Relaxed structures: amorphous Pb50Nb30Bi20 oxide

A learned potential made each cell by melting and quenching, and DFT then relaxed it at 0 K.

A cell of the glass, with its volume free (Bi8Nb12O62Pb20), relaxed in r2SCAN+rVV10:
102
Lattice="12.6572 0 0 0 12.6572 0 0 0 12.6572" pbc="T T T"
Pb 1.169 10.682 0.032
O 5.048 0.815 0.157
Pb 8.328 10.419 0.503
O 11.844 3.952 0.597
O 1.88 8.551 0.62
O 5.931 10.245 0.589
O 11.347 11.065 0.562
O 3.392 11.456 0.661
Bi 9.806 3.495 0.783
O 6.91 6.421 0.906
O 10.725 1.271 1.117
Nb 2.38 6.855 1.095
Bi 6.024 3.056 1.188
O 7.888 1.524 1.44
Bi 0.252 1.915 1.418
O 9.836 5.758 1.447
O 4.228 7.2 1.402
Nb 8.53 7.09 1.524
Nb 4.059 0.332 1.673
O 2.612 1.473 1.95
O 4.459 4.395 1.958
Bi 4.481 9.652 1.996
O 8.511 9.044 2.2
O 9.329 11.793 2.186
O 0.275 12.54 2.367
Nb 11.394 11.504 2.451
O 1.445 6.46 2.586
Nb 9.112 1.015 2.681
O 5.213 1.677 2.694
O 7.089 4.091 2.712
Bi 5.584 6.021 2.83
O 9.908 2.86 2.884
O 4.586 11.673 3.037
O 5.976 8.711 3.197
O 12.011 10.014 3.256
O 8.362 7.02 3.523
Bi 3.359 2.836 3.718
Pb 10.835 8.106 3.939
O 10.762 0.041 4.015
Pb 10.821 4.657 3.987
Nb 7.591 9.084 4.121
O 1.246 3.56 4.206
O 8.197 0.943 4.294
O 3.853 6.223 4.413
O 9.477 9.64 4.639
Pb 7.093 3.222 4.743
O 7.138 10.815 4.658
Pb 5.488 12.518 4.925
O 3.162 1.087 4.974
Pb 1.778 7.174 4.969
O 8.919 4.598 5.225
Pb 12.605 0.848 5.266
O 11.648 2.995 5.448
O 6.307 5.46 5.384
Pb 9.2 11.708 5.52
O 7.263 8.065 5.691
O 4.436 3.508 5.844
Nb 0.85 4.054 5.929
Nb 8.202 6.338 5.902
O 9.943 7.106 5.912
Nb 4.454 5.358 5.987
O 12.307 5.509 6.053
O 3.312 8.618 6.108
Bi 2.387 10.536 6.22
O 2.324 5.275 6.269
O 4.144 11.538 6.579
Pb 9.869 2.458 6.73
O 1.335 2.677 7.096
O 11.365 0.836 7.183
Pb 3.384 1.299 7.159
O 4.703 6.205 7.628
O 0.206 8.044 7.61
O 8.088 5.967 7.656
Pb 11.196 6.457 7.719
O 1.57 12.553 7.918
Pb 4.442 8.421 8.027
O 2.134 9.932 8.265
O 10.876 3.693 8.39
Pb 12.651 1.644 8.806
Pb 6.388 4.895 9.175
Nb 1.037 8.12 9.273
O 2.793 7.404 9.378
Nb 1.386 11.385 9.44
O 8.205 3.421 9.728
Nb 9.938 3.762 10.023
O 12.392 12.118 9.982
O 0.124 6.797 10.136
Pb 2.727 5.203 10.262
O 7.269 6.498 10.434
Pb 9.185 7.443 10.402
O 0.743 9.663 10.379
O 2.662 11.835 10.632
O 4.757 5.403 10.974
O 10.177 5.397 10.963
O 10.575 2.382 11.055
Pb 4.913 11.602 11.548
Pb 5.605 7.269 11.711
Bi 11.061 0.169 11.787
O 0.33 0.882 12.255
O 1.867 5.726 12.325
Pb 12.005 6.085 12.481
O 9.023 8.039 12.575

A cell of the glass, with its volume free (Bi8Nb12O62Pb20), relaxed in r2SCAN+rVV10:
102
Lattice="12.151 0 0 0 12.151 0 0 0 12.151" pbc="T T T"
Pb 2.243 6.026 0.115
O 7.221 6.655 0.058
O 9.97 7.271 0.165
O 1.06 0.748 0.387
Pb 3.455 0.284 0.542
O 8.267 2.626 0.621
O 7.552 11.93 0.675
O 7.604 9.189 0.78
O 10.406 10.516 0.834
O 4.26 5.197 0.854
O 5.022 2.075 1.135
O 2.428 3.131 1.153
Nb 8.506 7.363 1.303
Nb 8.579 10.658 1.601
Nb 9.807 2.206 1.673
O 11.547 3.118 1.774
Nb 4.106 3.583 1.84
Pb 11.738 8.951 1.789
O 6.25 4.12 2.23
O 9.694 0.515 2.338
O 9.062 5.755 2.26
Pb 6.701 1.19 2.457
O 9.36 8.718 2.535
O 6.927 7.045 2.916
Pb 4.781 7.477 2.911
O 9.252 3.302 3.17
Pb 11.011 4.812 3.289
O 0.296 10.481 3.261
O 7.904 10.887 3.29
O 4.936 0.041 3.494
Pb 1.921 0.711 3.57
Bi 7.526 4.995 3.632
O 3.731 3.666 3.652
O 5.501 9.382 4.044
Bi 10.735 11.25 4.537
Pb 7.792 8.846 4.595
O 0.052 0.631 4.685
Pb 1.493 9.174 4.703
O 4.484 6.216 4.821
Nb 4.768 10.926 4.842
O 2.869 10.984 4.778
Pb 2.187 4.462 5.094
O 1.978 2.272 5.378
O 11.077 3.564 5.365
O 9.8 5.99 5.552
Pb 4.475 2.181 5.927
O 11.726 9.871 5.933
Bi 8.155 0.772 6.116
O 6.277 4.297 6.095
O 8.368 10.703 6.087
O 5.639 12.014 6.159
O 10.259 0.498 6.313
Bi 0.022 1.729 6.502
Nb 5.106 5.72 6.493
Nb 9.956 4.428 6.598
O 4.658 9.614 6.588
O 6.366 7.079 6.767
O 8.695 2.958 6.918
O 3.594 4.302 6.931
Pb 10.686 7.551 7.03
O 1.997 9.324 6.961
O 8.691 8.431 7.249
O 0.924 0.054 7.654
O 3.765 6.894 7.679
O 3.44 1.166 7.843
Nb 3.613 8.765 7.804
O 6.039 2.181 7.878
O 8.448 5.284 7.851
O 11.17 4.766 7.95
Bi 0.327 10.246 8.037
Nb 8.524 10.347 8.022
O 7.933 0.097 8.144
Nb 7.173 3.673 8.118
Pb 5.499 12.063 8.494
O 5.839 4.991 8.609
Bi 7.554 7.132 8.586
Bi 1.5 6.257 8.827
O 10.154 10.393 8.819
Nb 2.263 0.7 9.234
Pb 3.989 3.622 9.224
O 7.258 9.684 9.21
O 9.791 7.094 9.269
O 1.904 8.29 9.374
O 4.233 9.478 9.4
O 1.101 2.038 9.714
O 7.864 3.253 9.779
O 1.887 11.019 9.807
Pb 10.31 5.097 10.12
O 2.682 5.237 10.209
O 0.073 6.33 10.437
O 3.59 0.956 10.556
Pb 11.045 8.335 10.665
Pb 8.477 1.276 10.924
Nb 2.658 9.398 10.993
Pb 5.91 8.889 11.255
Pb 11.706 11.677 11.435
O 3.384 7.798 11.677
O 4.057 10.369 11.819
O 10.599 1.657 11.932
Bi 0.574 2.716 12.045
Pb 6.57 4.509 12.096
O 1.159 9.659 12.074

A cell of the glass, with its volume free (Bi8Nb12O62Pb20), relaxed in r2SCAN+rVV10:
102
Lattice="12.1794 0 0 0 12.1794 0 0 0 12.1794" pbc="T T T"
Bi 0.342 8.996 0.119
O 1.74 10.706 0.108
O 5.229 8.981 0.535
Nb 10.471 5.927 0.567
O 8.967 4.823 0.706
O 4.867 5.937 0.819
Nb 5.653 0.42 0.92
O 4.098 11.504 1.074
O 5.323 2.157 1.232
O 11.613 4.855 1.527
O 10.222 7.552 1.476
Nb 6.469 7.016 1.597
Pb 9.302 9.751 1.626
O 0.771 1.393 1.686
Bi 7.658 3.367 1.76
Pb 2.95 7.025 1.917
O 7.187 11.962 1.901
O 11.973 9.952 2.148
O 7.408 8.548 2.195
O 3.001 9.249 2.247
Pb 10.831 0.825 2.414
O 9.6 2.71 2.47
O 7.161 5.685 2.631
Pb 1.716 11.177 2.584
Pb 2.363 2.663 2.759
O 5.02 7.509 2.935
Bi 5.172 9.747 2.996
Bi 11.618 8.345 3.64
O 9.819 9.401 3.798
Pb 10.694 4.008 3.924
O 5.277 12.112 3.921
O 7.221 2.261 4.141
Bi 7.36 12.093 4.142
O 2.251 1.167 4.437
O 11.516 1.934 4.446
O 2.521 6.917 4.399
O 1.305 3.729 4.465
Pb 8.212 7.845 4.463
Pb 4.95 5.671 4.577
O 6.873 9.824 4.688
O 0.947 9.485 4.881
O 4.089 9.573 5
Nb 2.546 8.546 5.289
O 10.644 7.422 5.533
Pb 3.899 0.13 5.677
Nb 0.813 1.974 5.652
O 9.119 3.486 5.816
Nb 7.425 2.648 5.943
Pb 1.299 5.393 5.976
O 5.959 7.058 6.066
O 5.359 1.869 6.195
O 6.108 4.257 6.159
O 0.411 0.393 6.513
O 7.855 0.916 6.517
O 3.51 4.913 6.488
Pb 6.098 9.251 6.7
O 2.707 2.224 6.81
O 8.357 8.613 6.837
Nb 4.268 3.22 6.987
O 0.243 3.28 6.998
O 2.495 8.131 7.029
Nb 9.991 7.8 7.228
O 8.759 6.034 7.328
O 11.092 9.416 7.529
Pb 0.927 10.612 7.503
Bi 6.705 5.703 7.709
Pb 9.812 0.457 7.844
Pb 9.928 4.168 7.856
O 11.273 6.321 7.943
O 7.575 3.46 8.092
O 4.704 3.209 8.756
Pb 1.538 3.485 8.991
O 9.076 10.866 9.186
O 11.836 11.347 9.222
O 9.946 8.03 9.342
Pb 2.835 7.435 9.545
O 1.009 5.651 9.567
Nb 10.632 9.912 9.564
O 9.052 1.574 9.712
Bi 6.668 2.457 9.779
Nb 11.591 6.734 9.797
O 5.321 7.227 9.872
O 0.246 8.488 9.931
O 4.129 10.032 10.419
O 6.473 4.386 10.681
O 3.585 5.313 10.656
O 10.254 5.697 10.713
Pb 6.419 9.02 10.754
O 0.26 3.139 10.87
Nb 5.306 5.766 11.133
Bi 9.962 2.933 11.255
O 6.159 0.191 11.356
Pb 8.63 12.122 11.433
O 10.696 10 11.461
Pb 0.705 0.886 11.598
O 0.035 6.613 11.836
O 6.963 6.944 11.936
O 2.64 8.141 11.869
O 10.686 1.097 12.131
O 8.031 2.227 12.069
Pb 1.38 4.763 12.061
Nb 3.554 9.833 12.119

A cell of the glass, with its volume free (Bi8Nb12O62Pb20), relaxed in r2SCAN+rVV10:
102
Lattice="12.1304 0 0 0 12.1304 0 0 0 12.1304" pbc="T T T"
O 1.42 2.21 0.222
O 0.035 8.659 0.244
O 4.62 2.543 0.281
Pb 4.615 6.373 0.444
Nb 0.918 6.947 0.51
Pb 10.319 0.64 1.02
Pb 9.73 4.7 1.019
O 8.381 2.559 1.051
Nb 1.151 3.855 1.107
Nb 6.518 2.833 1.203
O 10.472 10.466 1.36
O 11.519 3.511 1.721
Pb 2.984 1.237 1.848
O 6.215 1.037 1.874
Bi 8.72 9.107 1.916
O 0.888 5.789 2.04
Nb 12.023 9.53 2.011
O 7.686 10.958 1.954
O 1.533 8.237 2.175
O 2.57 3.589 2.327
O 0.9 11.052 2.296
Pb 3.29 10.051 2.385
O 6.3 3.93 2.611
O 0.956 1.444 3.291
O 7.054 8.354 3.356
Nb 7.026 0.183 3.467
O 8.822 0.793 3.519
O 11.18 8.92 3.513
O 5.246 11.095 3.534
Pb 2.395 6.675 3.684
O 4.231 8.549 3.791
O 3.736 1.52 3.942
Bi 0.194 3.169 4.221
Pb 4.154 3.604 4.302
Nb 5.882 9.386 4.297
O 2.552 10.9 4.402
Pb 8.099 3.345 4.526
Bi 0.645 11.835 4.526
O 6.502 1.603 4.675
O 7.381 10.888 4.788
Pb 10.966 7.194 5.115
O 1.042 7.351 5.238
O 1.98 3.726 5.309
O 11.294 1.777 5.442
Pb 9.62 0.083 5.517
Bi 3.97 0.141 5.551
O 5.764 9.057 6.133
O 1.761 0.658 6.289
O 8.695 1.95 6.33
O 7.088 4.614 6.3
Pb 2.332 8.734 6.552
O 4.223 2.197 6.671
Pb 5.21 6.542 6.667
O 10.587 8.566 6.803
O 0.587 10.284 6.887
O 9.787 5.527 7.018
Bi 6.503 2.182 7.264
Bi 2.508 3.192 7.331
Pb 7.303 10.332 7.294
O 6.083 0.079 7.495
Pb 10.525 2.667 7.502
O 3.631 4.953 7.566
Nb 8.156 5.362 7.778
O 3.116 11.063 7.787
Nb 1.301 11.737 7.925
O 6.984 6.861 7.967
O 11.722 0.647 8.222
O 0.946 7.917 8.243
Nb 11.546 8.961 8.333
O 8.151 3.626 8.613
O 3.982 7.605 8.613
O 9.871 10.37 8.893
O 9.385 1.24 9
O 5.945 9.926 9.23
Pb 4.5 12.044 9.323
Pb 2.558 5.94 9.361
O 0.245 10.538 9.399
O 5.854 2.392 9.52
O 1.967 0.43 9.613
O 8.82 5.983 9.705
O 10.735 7.887 9.666
Nb 10.432 11.957 9.699
O 3.126 2.974 9.879
Pb 8.383 8.26 9.892
Nb 4.661 8.787 9.917
Bi 10.885 5.655 9.96
Pb 0.788 2.284 10.227
Bi 8.297 2.633 10.524
O 3.454 10.015 10.533
Nb 4.735 3.358 10.692
O 4.434 5.25 10.654
O 11.655 0.426 11.097
O 10.04 3.82 11.086
O 9.122 11.998 11.239
O 5.48 7.94 11.331
Pb 1.387 10.952 11.301
O 6.626 3.896 11.665
O 1.344 4.987 11.767
O 2.565 7.284 11.84
Pb 7.11 11.144 11.888
O 11.223 6.256 11.992
O 8.058 9.112 12.05

A cell of the glass, with its volume free (Bi8Nb12O62Pb20), relaxed in r2SCAN+rVV10:
102
Lattice="12.1285 0 0 0 12.1285 0 0 0 12.1285" pbc="T T T"
O 1.551 10.743 0.033
Pb 9.618 8.863 0.123
Nb 12.105 11.891 0.064
O 3.842 4.131 0.156
O 9.295 6.415 0.163
O 11.115 4.351 0.411
Nb 2.808 2.724 0.59
O 4.801 9.761 0.783
Nb 11.879 2.763 0.974
Nb 6.765 10.528 0.994
O 7.935 12.03 0.981
O 10.967 10.931 1.057
Pb 3.239 11.683 1.144
O 1.025 1.006 1.16
O 2.722 7.756 1.489
Nb 0.806 8.154 1.661
O 6.341 3.859 1.753
O 7.985 9.382 1.856
O 1.5 3.46 1.986
Bi 6.109 1.733 2.107
O 3.909 1.963 2.07
O 10.988 8.072 2.1
Bi 10.377 5.997 2.322
O 0.635 6.33 2.345
O 10.946 2.562 2.592
O 5.923 11.167 2.622
Pb 2.448 5.312 3.001
O 1.219 9.507 2.971
Pb 10.487 0.302 3.276
O 8.816 7.012 3.537
Pb 6.916 8.084 3.489
Bi 3.307 9.64 3.525
Pb 6.091 4.636 3.89
O 8.322 0.769 4.122
O 6.25 2.441 4.256
Pb 10.039 9.197 4.407
O 10.683 5.465 4.496
O 0.448 0.94 4.586
Pb 11.894 3.497 4.592
O 8.173 4.282 4.557
O 3.272 11.462 4.637
Pb 2.747 1.559 4.724
O 7.843 9.632 4.708
Pb 6.662 11.462 4.793
Nb 8.164 2.407 5.16
O 1.738 5.383 5.347
O 3.046 8.75 5.431
O 10.071 2.527 5.539
Nb 9.084 6.085 5.456
O 7.251 6.658 5.622
O 10.702 11.292 5.57
Pb 4.515 6.905 5.767
Nb 0.095 0.012 6.221
O 9.917 7.658 6.167
Pb 0.902 8.255 6.301
O 2.058 0.782 6.764
O 0.975 10.526 6.752
O 7.718 2.116 6.858
Pb 3.244 10.819 6.892
O 3.144 3.523 7.131
O 9.248 5.121 7.089
O 0.282 3.529 7.185
O 5.641 4.913 7.248
Nb 1.529 4.983 7.17
O 3.208 6.225 7.473
O 5.152 8.137 7.568
O 11.556 0.869 7.752
Pb 10.011 3.005 7.838
O 0.374 6.338 7.782
Pb 7.09 6.399 8.095
O 2.32 8.617 8.179
Nb 4.247 4.446 8.421
Pb 10.454 6.866 8.531
Pb 1.478 2.027 8.596
Bi 10.526 10.774 8.824
Nb 3.837 7.679 8.864
O 2.182 4.561 9.123
O 11.51 8.913 9.242
O 4.988 3.254 9.629
O 4.668 6.04 9.588
Bi 6.822 9.888 9.844
O 10.949 4.95 9.949
O 8.132 5.227 9.942
Pb 4.965 0.978 10.118
O 4.784 8.915 10.092
O 8.97 10.67 10.227
Bi 1.284 9.351 10.295
O 11.86 11.515 10.315
O 2.712 7.637 10.659
Pb 1.026 5.328 10.896
Nb 9.457 4.918 11.192
O 6.265 11.413 11.199
Pb 8.458 1.005 11.27
O 3.324 1.156 11.627
O 1.232 3.082 11.588
Bi 6.228 4.095 11.689
O 7.164 8.962 11.665
O 6.161 1.977 11.763
O 8.503 3.448 11.916
O 0.342 8.294 11.974
O 10.932 1.45 12.065
Bi 4.409 7.848 12.083

A cell of the glass, with its volume free (Bi8Nb12O62Pb20), relaxed in r2SCAN+rVV10:
102
Lattice="12.1319 0 0 0 12.1319 0 0 0 12.1319" pbc="T T T"
O 6.252 6.03 0.053
O 2.805 1.217 0.227
Pb 7.429 11.556 0.213
Pb 9.744 2.316 0.28
O 4.187 4.248 0.333
Nb 9.988 5.763 0.252
O 11.12 4.223 0.627
Nb 4.072 11.959 0.797
O 8.655 4.273 0.918
O 1.548 3.461 1.114
O 0.493 8.87 1.075
O 4.967 1.672 1.288
Nb 3.35 2.866 1.257
O 3.978 6.917 1.321
Bi 6.631 4.435 1.435
O 9.835 6.86 1.684
Pb 6.114 8.073 1.771
O 5.69 11.454 1.764
Bi 0.863 12.016 2.041
O 8.03 0.792 2.131
O 10.593 11.628 2.205
O 3.022 11.517 2.292
O 8.001 9.747 2.446
Pb 2.24 8.688 2.482
Pb 10.817 9.299 2.637
Pb 0.002 3.555 2.895
O 7.065 5.932 2.909
O 3.544 3.112 3.096
Bi 6.159 0.911 3.304
Nb 9.406 0.393 3.437
O 1.24 1.523 3.398
O 0.737 10.392 3.423
O 10.456 1.898 3.587
O 1.395 6.89 3.584
Bi 8.958 6.111 3.906
Bi 2.956 5.609 4.08
Nb 7.688 9.708 4.244
O 6.266 8.406 4.263
O 6.463 11.171 4.349
O 9.1 8.143 4.491
O 1.526 4.091 4.597
O 9.361 10.929 4.6
O 3.811 0.765 4.751
O 8.1 1.231 4.758
Nb 2.649 2.244 4.822
Pb 3.987 10.627 4.912
Bi 9.364 2.868 5.648
Pb 5.794 6.646 5.574
Pb 0.389 11.593 5.604
O 3.809 3.312 5.812
O 7.919 5.962 5.799
O 1.45 1.649 6.224
Pb 0.44 5.779 6.222
O 2.784 6.144 6.156
O 10.654 1.347 6.351
O 7.486 9.458 6.523
O 2.332 10.591 6.613
Pb 5.584 1.536 6.835
O 11.034 3.982 6.763
O 5.285 11.327 6.811
Pb 9.104 7.79 6.949
O 4.96 8.352 7.021
Pb 9.234 11.712 7.28
O 11.89 8.173 7.556
Nb 5.953 9.805 7.627
Bi 0.03 2.433 7.697
O 8.668 2.914 7.719
Pb 3.448 4.521 7.732
O 11.518 11.215 7.693
O 1.267 4.296 7.833
Pb 2.597 8.542 7.811
O 3.977 1.554 8.353
O 9.533 9.578 8.511
Pb 9.603 4.831 8.629
Pb 2.532 11.859 8.572
Nb 11.551 9.576 8.675
O 6.743 1.309 8.828
O 4.092 10.102 8.936
O 7.336 7.149 8.961
O 9.441 0.538 9.426
O 1.207 9.755 9.38
O 6.569 9.937 9.402
Nb 8.396 2.005 9.529
O 7.354 4.211 9.612
O 4.953 5.62 10.042
O 9.936 3.249 10.191
Nb 6.838 5.847 10.188
Pb 5.134 1.935 10.295
Pb 8.563 8.864 10.427
O 11.076 9.018 10.53
O 4.131 8.001 10.847
Nb 4.841 9.799 10.753
O 8.67 6.243 11.091
Pb 0.663 4.218 11.194
O 5.258 11.853 11.179
O 7.709 1.878 11.332
O 11.523 6.325 11.35
Bi 0.74 8.117 11.26
O 2.224 5.9 11.372
Nb 3.988 6.24 11.72
O 6.275 9.341 11.875
O 3.445 10.342 11.989
